Tetragonal LiSrAl2InP4 from first principles

LiSrAl2InP4 was modelled from NaSrIn3P4 (P-43m; itself a randomly generated crystal) by replacing Na by Li, then replacing 66.7% of the In by Al in an ordered pattern.

VASP relaxed the cell in PBEsol, with PBE PAW potentials (Li_sv, Al, P, Sr_sv, In_d), a 520 eV cutoff, Gaussian smearing of 0.02 eV. That geometry also served for the hybrid HSE06@PBE (GPAW). A copy was also relaxed with the machine-learned potential PET-OMat-S.

Computing times, on virtual CPUs of a shared server
Method | k-points | One run
PBEsol (VASP) | 5×5×5 | not given
HSE06@PBE (GPAW) | 3×3×3 | 1.8 min on 2 CPUs
PET-OMat-S | n/a | under 1 s on 1 CPU
One run is the wall time to compute the 9-atom cell from scratch, at fixed geometry with those k-points, plus any analysis of its bands, orbitals and charges, which differs between methods.

The formation energy's elemental references include orthorhombic P.

The crystal is tetragonal (P-42m). Its primitive cell in JSON:
{"lattice_angstrom": [[6.1759, 0.0, 0.0], [0.0, 5.8211, 0.0], [0.0, 0.0, 5.8211]], "species": ["Li", "P", "P", "P", "P", "Sr", "Al", "Al", "In"], "fractional": [[0.5, 0.5, 0.5], [0.7116, 0.7388, 0.2612], [0.2884, 0.2612, 0.2612], [0.2884, 0.7388, 0.7388], [0.7116, 0.2612, 0.7388], [0.0, 0.0, 0.0], [0.5, 0.5, 0.0], [0.5, 0.0, 0.5], [0.0, 0.5, 0.5]]}

Method | Band gap (eV) | Formation energy (eV/atom) | Volume per atom (Å³) | Bulk modulus (GPa)
PBEsol | 0.91 | −0.499 | 23.25 | n/a
HSE06@PBE | 1.66 | n/a | n/a | n/a
PET-OMat-S | n/a | −0.542 | 24.00 | 54

In PBEsol the gap is indirect; the valence edge is mainly P p; the conduction edge is mainly P s and In s.

At 0 K, PET-OMat-S finds no imaginary vibration in a supercell of 72 atoms.